Relaxed surfaces of HfTiC2 (P4/mmm)

Miller indices refer to the conventional cell with roughly a = 3.2 Å, c = 4.5 Å. A slab's termination, or an adsorbate's site, needn't be the most stable one. Unless it was free, the lattice is the bulk crystal's, which may come from another functional.

A (110) slab (8 C, 4 Hf and 4 Ti atoms), relaxed in r2SCAN:
16
Lattice="4.4888 0 0 0 4.5083 0 0 0 21.7624" pbc="T T F"
Hf 0 0 7.519
C 0 2.254 7.46
C 2.244 0 7.587
Ti 2.244 2.254 7.675
C 0 0 9.741
Ti 2.244 0 9.753
Hf 0 2.254 9.777
C 2.244 2.254 9.751
Hf 0 0 11.986
C 2.244 0 12.011
C 0 2.254 12.021
Ti 2.244 2.254 12.009
Ti 2.244 0 14.087
Hf 0 2.254 14.244
C 2.244 2.254 14.175
C 0 0 14.303

A (110) slab with H added as an adsorbate (16 C, 1 H, 8 Hf and 8 Ti atoms), relaxed in r2SCAN with the first 16 atoms held:
33
Lattice="4.4888 4.5083 0 -4.4888 4.5083 0 0 0 21.7624" pbc="T T F"
C 0 2.254 6.21
C 0 6.762 6.21
Hf 0 0 6.269
C -2.244 4.508 6.337
Hf 0 4.508 6.269
C 2.244 4.508 6.337
Ti -2.244 2.254 6.425
Ti 2.244 2.254 6.425
C 0 0 8.491
C -2.244 2.254 8.501
Hf 0 2.254 8.527
C 2.244 2.254 8.501
Ti -2.244 4.508 8.503
C 0 4.508 8.491
Ti 2.244 4.508 8.503
Hf 0 6.762 8.527
Hf 0 0 10.738
Ti -2.244 2.253 10.747
Ti 2.244 2.254 10.747
Hf 0 4.508 10.704
C 0.001 2.249 10.785
C -2.244 4.508 10.776
C 2.244 4.508 10.775
C 0 6.767 10.784
Ti -2.192 4.508 12.825
Ti 2.191 4.508 12.825
C -2.245 2.254 12.944
C 2.244 2.255 12.944
Hf 0 2.284 12.966
C 0 4.509 13.04
Hf 0 6.734 12.965
C -0.001 0.001 13.105
H 0.003 9 14.224

A (110) slab with OH added as an adsorbate (16 C, 1 H, 8 Hf, 1 O and 8 Ti atoms), relaxed in r2SCAN with the first 16 atoms held:
34
Lattice="4.4888 4.5083 0 -4.4888 4.5083 0 0 0 21.7624" pbc="T T F"
C 0 2.254 6.21
C 0 6.762 6.21
Hf 0 0 6.269
C -2.244 4.508 6.337
Hf 0 4.508 6.269
C 2.244 4.508 6.337
Ti -2.244 2.254 6.425
Ti 2.244 2.254 6.425
C 0 0 8.491
C -2.244 2.254 8.501
Hf 0 2.254 8.527
C 2.244 2.254 8.501
Ti -2.244 4.508 8.503
C 0 4.508 8.491
Ti 2.244 4.508 8.503
Hf 0 6.762 8.527
C 0 2.256 10.728
Hf 0 0.019 10.758
Ti -2.216 2.254 10.78
Ti 2.216 2.254 10.78
C -2.245 4.509 10.778
Hf 0 4.487 10.76
C 2.245 4.509 10.778
C 0 6.762 10.761
Ti -2.246 4.507 12.85
Ti 2.246 4.507 12.85
C -2.232 6.766 12.927
C 2.232 6.766 12.927
C 0 4.532 13.039
Hf 0 6.763 12.992
C 0 8.995 13.033
Hf 0 2.254 13.337
O 0 2.243 15.284
H 0 2.776 16.074

A (110) slab with OH added as an adsorbate (16 C, 1 H, 8 Hf, 1 O and 8 Ti atoms), relaxed in r2SCAN with the first 16 atoms held:
34
Lattice="4.4888 4.5083 0 -4.4888 4.5083 0 0 0 21.7624" pbc="T T F"
C 0 2.254 6.21
C 0 6.762 6.21
Hf 0 0 6.269
C -2.244 4.508 6.337
Hf 0 4.508 6.269
C 2.244 4.508 6.337
Ti -2.244 2.254 6.425
Ti 2.244 2.254 6.425
C 0 0 8.491
C -2.244 2.254 8.501
Hf 0 2.254 8.527
C 2.244 2.254 8.501
Ti -2.244 4.508 8.503
C 0 4.508 8.491
Ti 2.244 4.508 8.503
Hf 0 6.762 8.527
C -2.246 4.508 10.698
C 2.245 4.508 10.73
Ti -2.244 2.283 10.778
C 0 2.254 10.784
Hf -4.469 4.508 10.755
Hf -0.016 4.508 10.751
Ti -2.244 6.733 10.778
C 0 6.763 10.784
Ti 2.246 4.508 12.826
C 2.243 2.299 12.904
C 2.243 6.718 12.904
Hf 0 2.256 13.006
C 0.031 4.508 13.024
C 4.444 4.508 13.038
Hf 0 6.761 13.006
Ti -2.234 4.508 13.154
O -2.233 4.508 15.017
H -3.034 4.508 15.545
